Relaxed structures: F-43m TiNiSn(110) on Pm-3m BaSnO3(110)

1 cell of TiNiSn(110) on 1 of BaSnO3(110), with [1-10] along [001]; the film is strained by −1.1% and −1.1% in the plane and +0.9% along its normal. The learned potential PET-MAD placed the film on the substrate, for up to three pairs of terminations. DFT then relaxed up to 6 Å on each side of the interface, with the rest of the substrate held and the rest of the film rigid, and the same atoms of each slab alone.

The interface (7 Ba, 11 Ni, 21 O, 18 Sn and 11 Ti atoms), relaxed in r2SCAN+rVV10:
68
Lattice="4.1233 0 0 0 5.8312 0 0 0 56" pbc="T T F"
O 2.063 4.471 6.715
Ba 0.001 5.684 7.724
O 0.001 2.621 7.867
Sn 2.063 2.974 7.965
O 2.062 1.304 9.163
O 2.058 4.23 9.536
O 4.123 0.017 10.795
Ba 4.121 2.889 10.845
Sn 2.061 5.826 10.799
O 2.062 1.458 12.268
O 2.062 4.373 12.268
Ba 0 0 13.725
O 0 2.916 13.725
Sn 2.062 2.916 13.725
O 2.062 1.458 15.183
O 2.062 4.373 15.183
O 0 0 16.641
Sn 2.062 0 16.641
Ba 0 2.916 16.641
O 2.062 1.458 18.099
O 2.062 4.373 18.099
Ba 0 0 19.557
O 0 2.916 19.557
Sn 2.062 2.916 19.557
O 2.062 1.458 21.014
O 2.062 4.373 21.014
O 0 0.005 22.46
Sn 2.062 0.001 22.462
Ba 0 2.92 22.474
O 2.061 1.416 23.974
O 2.061 4.407 23.951
O 4.123 2.947 25.216
Ba 0 5.829 25.267
Sn 2.061 2.923 25.421
O 2.063 5.329 26.927
Ni 0.003 2.57 28.226
Ti 2.064 4.026 28.223
Sn 2.064 1.147 28.342
Ti 0.003 1.079 30.294
Sn 0.003 3.99 30.324
Ni 2.064 5.436 30.336
Sn 2.064 1.048 32.419
Ni 0.003 2.529 32.409
Ti 2.064 3.963 32.418
Ti 0.003 1.061 34.511
Sn 0.003 3.966 34.51
Ni 2.065 5.439 34.511
Sn 2.064 1.051 36.612
Ni 0.004 2.523 36.612
Ti 2.064 3.977 36.612
Ti 0.003 1.061 38.714
Sn 0.003 3.966 38.714
Ni 2.065 5.439 38.714
Sn 2.064 1.051 40.815
Ni 0.004 2.523 40.815
Ti 2.064 3.977 40.815
Ti 0.003 1.061 42.917
Sn 0.003 3.966 42.917
Ni 2.065 5.439 42.917
Sn 2.065 1.052 45.017
Ni 0.005 2.522 44.998
Ti 2.065 3.978 44.996
Ti 0.005 1.057 47.143
Sn 0.002 3.976 47.07
Ni 2.066 5.431 47.109
Ni 0.003 2.456 49.08
Ti 2.064 3.883 49.075
Sn 2.064 0.962 49.366

The strained slab of F-43m TiNiSn(110) alone (11 Ni, 11 Sn and 11 Ti atoms), relaxed in r2SCAN+rVV10:
33
Lattice="4.1233 0 0 0 5.8312 0 0 0 34.56" pbc="T T F"
Sn 2.062 0.933 6.592
Ni 0.001 2.496 6.931
Ti 2.062 3.888 6.927
Ti 0 1.095 8.833
Sn 0 4.006 8.937
Ni 2.062 5.427 8.865
Sn 2.062 1.053 10.966
Ni 0 2.534 10.995
Ti 2.062 3.976 10.992
Ti 0 1.075 13.078
Sn 0 3.98 13.078
Ni 2.063 5.452 13.078
Sn 2.062 1.065 15.18
Ni 0.001 2.537 15.18
Ti 2.062 3.99 15.18
Ti 0 1.075 17.281
Sn 0 3.98 17.281
Ni 2.063 5.452 17.281
Sn 2.062 1.065 19.383
Ni 0.001 2.537 19.383
Ti 2.062 3.99 19.383
Ti 0 1.075 21.484
Sn 0 3.98 21.484
Ni 2.063 5.452 21.484
Sn 2.062 1.065 23.585
Ni 0.002 2.536 23.565
Ti 2.062 3.992 23.564
Sn 0 3.99 25.637
Ti 0.002 1.071 25.711
Ni 2.063 5.445 25.677
Ni 0.001 2.47 27.648
Ti 2.061 3.897 27.643
Sn 2.061 0.976 27.934
